Relaxed surfaces of BaCa7BeMn15P16 (Cm)

Miller indices refer to the conventional cell with roughly a = 14.1 Å, b = 8.1 Å, c = 13.8 Å, beta = 90.1°. A slab's termination, or an adsorbate's site, needn't be the most stable one. Unless it was free, the lattice is the bulk crystal's, which may come from another functional.

A (111) slab (4 Ba, 4 Be, 28 Ca, 60 Mn and 64 P atoms), relaxed in r2SCAN with the first 80 atoms held:
160
Lattice="16.2368 0 0 4.0971 15.4813 0 0 0 27.0865" pbc="T T F"
Mn 6.13 13.751 11.04
Mn 10.212 13.758 11.022
Mn 14.249 13.751 11.04
Mn 18.33 13.758 11.022
Mn 8.144 5.944 11.072
Mn 16.262 5.944 11.072
Mn 4.104 5.968 11.097
Mn 12.222 5.968 11.097
P 8.166 14.952 11.745
P 16.284 14.952 11.745
P 6.129 7.18 11.754
P 14.247 7.18 11.754
P 2.056 7.146 11.873
P 10.174 7.146 11.873
P 4.107 14.964 11.855
P 12.225 14.964 11.855
Ca 2.032 1.607 11.981
Ca 6.117 1.608 11.98
Ca 10.15 1.607 11.981
Ca 14.235 1.608 11.98
Ca 4.09 9.369 11.964
Ca 8.155 9.376 11.962
Ca 12.208 9.369 11.964
Ca 16.273 9.376 11.962
P 6.125 11.578 12.064
P 14.244 11.578 12.064
P 4.075 3.768 12.2
P 8.138 3.768 12.188
P 12.193 3.768 12.2
P 16.256 3.768 12.188
P 10.189 11.551 12.164
P 18.307 11.551 12.164
Mn 4.088 12.784 12.85
Mn 12.206 12.784 12.85
Mn 2.052 4.967 12.888
Mn 6.091 4.963 12.91
Mn 10.17 4.967 12.888
Mn 14.209 4.963 12.91
Mn 8.162 12.771 12.861
Mn 16.28 12.771 12.861
Mn 6.11 7.541 14.176
Mn 14.228 7.541 14.176
Be 4.095 15.353 14.192
Mn 8.175 15.354 14.178
Be 12.214 15.353 14.192
Mn 16.293 15.354 14.178
Mn 2.034 7.463 14.277
Mn 10.152 7.463 14.277
P 6.177 1.072 14.842
P 14.295 1.072 14.842
P 1.964 1.015 14.855
P 10.082 1.015 14.855
P 4.028 8.692 14.901
P 8.225 8.707 14.897
P 12.146 8.692 14.901
P 16.343 8.707 14.897
Ca 4.087 3.201 15.116
Ca 8.148 3.2 15.098
Ca 12.206 3.201 15.116
Ca 16.266 3.2 15.098
Ba 6.126 10.971 15.107
Ca 10.194 10.975 15.093
Ba 14.245 10.971 15.107
Ca 18.313 10.975 15.093
P 2.077 5.317 15.345
P 10.195 5.317 15.345
P 6.111 5.365 15.326
P 14.23 5.365 15.326
P 8.238 13.235 15.308
P 16.357 13.235 15.308
P 4.076 13.306 15.25
P 12.194 13.306 15.25
Mn 10.243 14.445 15.939
Mn 18.361 14.445 15.939
Mn 4.102 6.575 16.035
Mn 12.221 6.575 16.035
Mn 6.144 14.396 16.006
Mn 14.262 14.396 16.006
Mn 8.167 6.504 16.059
Mn 16.286 6.504 16.059
Mn 6.081 4.291 8.229
Mn 14.199 4.291 8.229
Mn 2.048 4.353 8.224
Mn 10.166 4.353 8.224
Mn 4.092 12.23 8.267
Mn 12.211 12.23 8.268
Ba 10.163 7.864 8.357
Ba 18.281 7.864 8.357
P 4.133 5.521 8.592
P 8.084 5.516 8.61
P 12.252 5.521 8.592
P 16.202 5.516 8.61
Be 8.142 12.249 8.603
Be 16.26 12.249 8.603
P 10.075 13.315 8.593
P 18.193 13.315 8.593
P 6.217 13.362 8.578
P 14.335 13.363 8.578
Ca 0.021 0.035 8.943
Ca 4.066 0.023 8.868
Ca 8.14 0.035 8.943
Ca 12.184 0.023 8.868
Ca 6.117 7.788 8.946
Ca 14.236 7.788 8.946
P 4.15 9.999 9.047
P 12.269 9.999 9.047
P 8.115 10.096 9.019
P 16.233 10.096 9.019
P 2.028 2.117 9.076
P 6.121 2.084 9.063
P 10.146 2.117 9.076
P 14.24 2.084 9.063
Mn 10.174 11.134 9.749
Mn 18.293 11.134 9.749
Mn 6.135 11.189 9.69
Mn 14.253 11.189 9.69
Mn 4.105 3.233 9.821
Mn 12.224 3.233 9.821
Mn 8.145 3.322 9.759
Mn 16.264 3.322 9.759
Mn 2.052 1.508 17.268
Mn 6.151 1.475 17.322
Mn 10.17 1.508 17.268
Mn 14.269 1.475 17.322
Mn 4.127 9.212 17.345
Mn 12.246 9.212 17.345
Mn 8.177 9.232 17.392
Mn 16.295 9.232 17.392
P 4.098 2.657 18.005
P 8.14 2.684 18.039
P 12.216 2.657 18.005
P 16.259 2.684 18.039
P 10.202 10.42 18.038
P 18.321 10.42 18.038
Ca 2.067 4.764 18.205
Ca 6.118 4.772 18.192
Ca 10.185 4.764 18.205
Ca 14.236 4.772 18.192
P 6.142 10.385 18.224
P 14.261 10.385 18.224
Ca 4.093 12.566 18.169
Ca 8.193 12.555 18.194
Ca 12.212 12.566 18.169
Ca 16.311 12.555 18.194
P 10.211 14.719 18.423
P 18.329 14.719 18.423
P 4.09 6.933 18.502
P 8.151 6.943 18.492
P 12.209 6.933 18.502
P 16.269 6.943 18.492
P 6.141 14.715 18.465
P 14.259 14.715 18.465
Mn 4.07 0.429 18.793
Mn 12.189 0.429 18.793
Mn 8.141 0.427 18.897
Mn 16.259 0.428 18.897
Mn 6.122 8.125 18.893
Mn 10.179 8.136 18.894
Mn 14.241 8.125 18.893
Mn 18.297 8.136 18.895

A (010) slab (4 Ba, 4 Be, 28 Ca, 60 Mn and 64 P atoms), relaxed in r2SCAN:
160
Lattice="14.0445 0 0 0.0099 13.7867 0 0 0 32.2754" pbc="T T F"
P 5.77 4.966 7.848
P 8.158 1.725 8.009
P 1.201 8.784 8.016
Mn 5.933 2.593 8.141
Mn 8.046 4.149 8.126
P 12.903 12.022 8.074
Ca 3.449 6.957 8.198
Mn 13.01 9.635 8.237
Mn 1.112 11.181 8.242
Ca 10.535 13.752 8.182
Ba 7.152 7.141 9.632
P 9.426 4.984 9.949
P 4.676 1.835 10.019
Mn 9.346 2.43 10.036
Mn 4.758 4.372 9.979
P 2.34 5.112 10.041
P 11.72 8.752 10.036
Mn 2.312 9.554 10.039
Ca 7.029 0.041 10.064
P 11.716 1.73 10.077
Ca 0.069 7.017 10.052
P 4.604 8.908 10.093
Mn 11.781 11.312 10.107
P 2.427 11.975 10.115
P 9.355 12.002 10.102
Mn 11.537 4.063 10.198
Ca 14.012 13.705 10.164
Mn 2.507 2.721 10.278
Mn 9.609 9.672 10.441
Be 4.3 10.998 10.639
Ca 3.516 0.021 12.045
Mn 5.845 2.659 12.034
Mn 1.173 4.34 12.019
P 12.843 5.003 11.953
Ca 10.528 6.889 12.011
P 5.768 11.941 12.002
Ca 10.518 0.004 12.137
P 1.157 1.846 12.064
P 8.151 1.837 12.111
Mn 12.878 2.566 12.077
Mn 8.216 4.313 12.05
P 5.882 5.092 12.055
Ca 3.538 6.925 12.088
P 1.172 8.834 12.06
P 8.18 8.808 12.143
Mn 5.817 9.511 12.091
Mn 12.832 9.565 12.096
Mn 1.166 11.214 12.129
Mn 8.144 11.25 12.081
P 12.834 11.955 12.258
Ca 6.997 0.019 14.127
Ca 14.03 0.013 14.149
P 4.696 1.821 14.085
P 11.703 1.849 14.13
Mn 2.356 2.541 14.117
Mn 9.322 2.581 14.111
Mn 4.675 4.231 14.052
Mn 11.705 4.288 14.098
P 2.416 5.014 14.122
P 9.376 5.075 14.088
Ca 7.01 6.91 14.08
Ba 14.015 6.918 14.131
P 4.673 8.77 14.137
P 11.63 8.929 14.124
Mn 2.327 9.536 14.146
Mn 9.379 9.634 14.096
Mn 4.689 11.246 14.132
Be 11.674 11.241 14.145
P 2.34 11.996 14.136
P 9.405 12.009 14.13
P 8.179 1.848 16.15
Mn 5.839 2.601 16.143
Mn 8.194 4.308 16.101
P 5.799 4.991 16.075
Ca 10.521 6.932 16.144
P 8.211 8.841 16.064
Mn 5.828 9.563 16.145
Mn 8.177 11.242 16.148
P 12.811 11.959 16.074
Ca 3.505 0.019 16.155
Ca 10.527 0.019 16.15
P 1.156 1.848 16.156
Mn 12.862 2.601 16.163
Mn 1.172 4.308 16.204
P 12.821 4.991 16.23
Ca 3.498 6.932 16.162
P 1.189 8.841 16.242
Mn 12.851 9.563 16.16
Mn 1.155 11.242 16.158
P 5.788 11.959 16.232
Ca 7.008 0.013 18.157
Ca 14.019 0.019 18.178
P 4.681 1.849 18.175
P 11.718 1.821 18.22
Mn 9.378 2.541 18.189
Mn 2.3 2.581 18.194
Mn 4.683 4.288 18.208
P 9.438 5.014 18.183
P 2.354 5.075 18.217
Ba 6.993 6.918 18.175
Ca 14.033 6.909 18.225
P 11.695 8.77 18.168
P 4.608 8.929 18.182
Mn 9.349 9.536 18.159
Mn 2.357 9.634 18.209
Be 4.652 11.241 18.161
Mn 11.712 11.246 18.174
P 2.383 12.009 18.176
P 9.362 11.996 18.17
Mn 11.697 4.231 18.253
P 5.811 11.956 20.047
Ca 3.496 0.004 20.169
P 1.129 1.837 20.194
P 8.18 1.846 20.242
Mn 5.855 2.566 20.229
Ca 10.561 6.925 20.217
P 1.157 8.808 20.163
P 8.194 8.834 20.245
Mn 12.84 9.511 20.215
Mn 5.81 9.565 20.21
Mn 8.188 11.214 20.177
Mn 1.121 11.25 20.224
Ca 10.538 0.021 20.261
Mn 12.867 2.659 20.271
Mn 1.194 4.314 20.255
Mn 8.195 4.34 20.286
P 12.904 5.091 20.25
Ca 3.505 6.889 20.294
P 12.79 11.941 20.303
P 5.821 5.003 20.352
Be 11.322 10.998 21.667
Mn 2.587 9.672 21.864
Mn 9.529 2.721 22.027
Mn 4.515 4.063 22.107
Ca 6.99 13.706 22.141
Ca 0.007 0.041 22.241
P 4.693 1.73 22.228
P 11.627 8.908 22.213
Mn 4.759 11.313 22.198
P 2.333 12.002 22.204
P 9.45 11.974 22.191
P 11.699 1.835 22.287
Mn 2.324 2.43 22.269
Mn 11.78 4.372 22.327
P 9.362 5.112 22.264
Ca 7.091 7.017 22.254
P 4.698 8.752 22.27
Mn 9.334 9.554 22.267
P 2.404 4.984 22.357
Ba 0.13 7.141 22.675
Ca 10.472 6.957 24.108
Mn 5.988 9.635 24.068
Mn 8.134 11.181 24.063
Ca 3.512 13.752 24.124
Mn 12.955 2.593 24.165
Mn 1.024 4.149 24.179
P 5.881 12.022 24.231
P 1.136 1.725 24.296
P 8.223 8.784 24.29
P 12.792 4.966 24.458

A (111) slab (4 Ba, 4 Be, 28 Ca, 60 Mn and 64 P atoms, net moment 2 μB), relaxed in r2SCAN with the first 64 atoms held:
160
Lattice="16.2368 0 0 4.0971 15.4813 0 0 0 28.3751" pbc="T T F"
Mn 2.092 4.682 12.329
Mn 6.174 4.689 12.31
Mn 10.21 4.682 12.329
Mn 14.292 4.689 12.31
Mn 4.163 12.38 12.386
Mn 8.202 12.357 12.361
Mn 12.281 12.38 12.386
Mn 16.321 12.357 12.361
P 4.127 5.883 13.033
P 12.246 5.883 13.033
P 6.187 13.592 13.042
P 14.306 13.592 13.042
P 8.187 5.895 13.144
P 16.306 5.895 13.144
P 10.233 13.558 13.162
P 18.351 13.558 13.162
Ca 4.117 0.307 13.251
Ca 8.17 0.299 13.252
Ca 12.235 0.307 13.251
Ca 16.288 0.299 13.252
Ca 6.176 8.02 13.269
Ca 10.209 8.019 13.269
Ca 14.294 8.02 13.269
Ca 18.327 8.019 13.269
P 2.087 2.509 13.353
P 10.205 2.509 13.353
P 6.151 2.482 13.453
P 14.269 2.482 13.453
P 4.134 10.18 13.489
P 8.197 10.18 13.476
P 12.252 10.18 13.489
P 16.315 10.18 13.476
Mn 4.123 3.702 14.15
Mn 8.168 3.715 14.138
Mn 12.242 3.702 14.15
Mn 16.286 3.715 14.138
Mn 6.15 11.375 14.199
Mn 10.229 11.379 14.176
Mn 14.268 11.375 14.199
Mn 18.347 11.379 14.176
Mn 4.136 6.285 15.467
Be 8.175 6.283 15.48
Mn 12.255 6.285 15.467
Be 16.294 6.283 15.48
Mn 6.169 13.953 15.465
Mn 14.287 13.953 15.465
Mn 10.211 13.875 15.565
Mn 18.329 13.875 15.565
P 2.023 7.427 16.143
P 10.141 7.427 16.143
P 6.235 7.484 16.131
P 14.354 7.484 16.131
P 4.087 15.104 16.189
P 8.284 15.119 16.185
P 12.205 15.104 16.189
P 16.402 15.119 16.185
Ba 2.088 1.902 16.396
Ca 6.156 1.906 16.381
Ba 10.206 1.902 16.396
Ca 14.274 1.906 16.381
Ca 4.146 9.613 16.405
Ca 8.207 9.612 16.387
Ca 12.264 9.613 16.405
Ca 16.325 9.612 16.387
Mn 4.057 9.323 8.552
Mn 18.211 10.734 8.932
Mn 8.17 3.144 9.55
Mn 16.278 3.138 9.548
Mn 6.072 10.749 9.515
Mn 14.271 10.715 9.515
Mn 10.202 10.77 9.5
Ba 18.33 14.278 9.53
Ba 10.215 14.271 9.665
Be 4.098 3.163 9.886
Be 12.219 3.165 9.881
P 6.035 4.229 9.878
P 14.151 4.234 9.879
P 2.163 4.28 9.861
P 10.292 4.279 9.863
P 8.102 11.928 9.888
P 12.307 11.92 9.868
P 4.04 11.825 9.958
P 16.304 11.884 9.952
Ca 4.121 6.353 10.205
Ca 8.198 6.422 10.232
Ca 12.224 6.415 10.162
Ca 16.309 6.411 10.229
P 6.105 8.507 10.234
Ca 6.167 14.21 10.246
P 8.229 0.919 10.334
P 16.336 0.904 10.325
P 4.067 1.021 10.307
P 12.195 1.007 10.293
P 14.273 8.474 10.306
P 18.414 8.63 10.289
Ca 14.292 14.199 10.251
P 10.179 8.535 10.351
Mn 2.081 2.108 10.982
Mn 6.135 2.055 11.047
Mn 10.216 2.106 10.981
Mn 14.248 2.051 11.044
Mn 16.25 9.634 11.025
Mn 8.172 9.739 11.034
Mn 12.268 9.648 11.106
Mn 4.22 9.636 11.207
Mn 18.306 10.917 11.628
P 16.261 4.244 16.532
P 8.152 4.268 16.52
P 4.19 4.194 16.582
P 12.321 4.183 16.598
P 18.37 11.731 16.588
P 6.165 11.799 16.594
P 10.253 11.751 16.611
P 14.265 11.786 16.577
Mn 2.094 5.338 17.298
Mn 10.22 5.343 17.302
Mn 6.198 5.392 17.28
Mn 14.32 5.395 17.282
Mn 8.208 12.939 17.314
Mn 4.15 13.005 17.337
Mn 12.264 12.979 17.314
Mn 16.347 12.948 17.364
Mn 2.099 7.93 18.558
Mn 6.205 7.907 18.621
Mn 10.231 7.936 18.56
Mn 14.32 7.901 18.622
Mn 4.309 0.098 18.742
Mn 8.148 0.107 18.731
Mn 0.082 0.16 18.658
Mn 12.075 0.114 18.805
P 6.166 1.484 19.184
P 14.231 1.329 19.294
P 4.144 9.082 19.273
P 8.201 9.11 19.304
P 12.273 9.08 19.282
P 16.307 9.105 19.308
P 10.145 1.346 19.44
P 2.143 1.282 19.473
Ca 4.176 3.462 19.477
Ca 8.122 3.489 19.467
Ca 12.255 3.469 19.501
Ca 16.282 3.46 19.481
Ca 6.176 11.197 19.493
Ca 10.243 11.235 19.518
Ca 18.341 11.202 19.498
Ca 14.292 11.259 19.507
P 12.265 13.318 19.549
P 2.091 5.648 19.743
P 6.164 5.688 19.738
P 10.214 5.663 19.745
P 14.287 5.654 19.74
P 8.201 13.301 19.654
P 16.324 13.319 19.74
P 4.151 13.342 19.767
Mn 4.111 6.856 20.074
Mn 12.241 6.854 20.078
Mn 6.227 14.491 20.069
Mn 18.313 14.49 20.071
Mn 16.316 6.849 20.182
Mn 8.203 6.861 20.182

A (001) slab (2 Ba, 2 Be, 14 Ca, 30 Mn and 32 P atoms), relaxed in r2SCAN with the first 24 atoms held:
80
Lattice="8.1477 0 0 0 14.0445 0 0 0 27.7418" pbc="T T F"
Mn 2.043 1.179 12.247
Mn 6.105 1.179 12.247
Mn 2.031 8.202 12.247
Mn 6.117 8.202 12.247
Mn 0 4.68 12.322
Mn 4.074 4.717 12.261
Mn 0 11.74 12.261
Mn 4.074 11.703 12.322
P 4.074 2.351 12.997
P 2.045 5.871 13.003
P 6.103 5.871 13.003
P 0 9.373 12.997
P 2.029 12.893 13.003
P 6.118 12.893 13.003
P 0 2.336 13.054
P 4.074 9.358 13.054
Ca 0 0.011 14.834
Ca 4.074 0.025 14.827
Ca 2.05 3.513 14.827
Ca 6.098 3.513 14.827
Ca 0 7.047 14.827
Ca 4.074 7.034 14.834
Ca 2.024 10.535 14.827
Ca 6.124 10.535 14.827
Ba 0 6.999 7.631
Ba 4.074 14.021 7.631
Ca 2.078 3.527 8.188
Ca 6.069 3.527 8.188
Ca 4.074 7.014 8.187
Ca 1.996 10.549 8.188
Ca 6.152 10.549 8.188
Ca 0 14.036 8.187
P 2.014 1.176 9.809
P 6.133 1.176 9.809
P 0 4.647 9.804
P 2.059 8.198 9.809
P 6.088 8.198 9.809
P 4.074 11.669 9.804
P 4.074 4.687 9.856
P 0 11.709 9.856
Mn 4.074 2.288 10.554
Mn 2.043 5.856 10.561
Mn 6.105 5.856 10.561
Mn 0 9.31 10.554
Mn 2.031 12.879 10.561
Mn 6.117 12.879 10.561
Mn 0 2.366 10.653
Mn 4.074 9.388 10.653
P 2.1 1.222 16.621
P 6.048 1.222 16.621
P 4.074 4.614 16.616
P 0 4.662 16.609
P 1.974 8.244 16.621
P 6.174 8.244 16.621
P 0 11.636 16.616
P 4.074 11.684 16.609
Mn 0 2.342 17.288
Mn 2.035 5.856 17.272
Mn 6.113 5.856 17.272
Mn 4.074 9.364 17.288
Mn 2.039 12.878 17.272
Mn 6.109 12.878 17.272
Be 4.074 2.357 17.359
Be 0 9.379 17.359
Mn 2.059 1.181 19.063
Mn 6.089 1.181 19.063
Mn 0 4.685 19.08
Mn 4.074 4.702 19.078
Mn 2.015 8.203 19.063
Mn 6.133 8.203 19.063
Mn 0 11.725 19.078
Mn 4.074 11.708 19.08
P 4.074 2.33 19.559
P 0 2.36 19.624
P 2.015 5.858 19.64
P 6.133 5.858 19.64
P 0 9.352 19.559
P 4.074 9.382 19.624
P 2.059 12.881 19.64
P 6.089 12.881 19.64
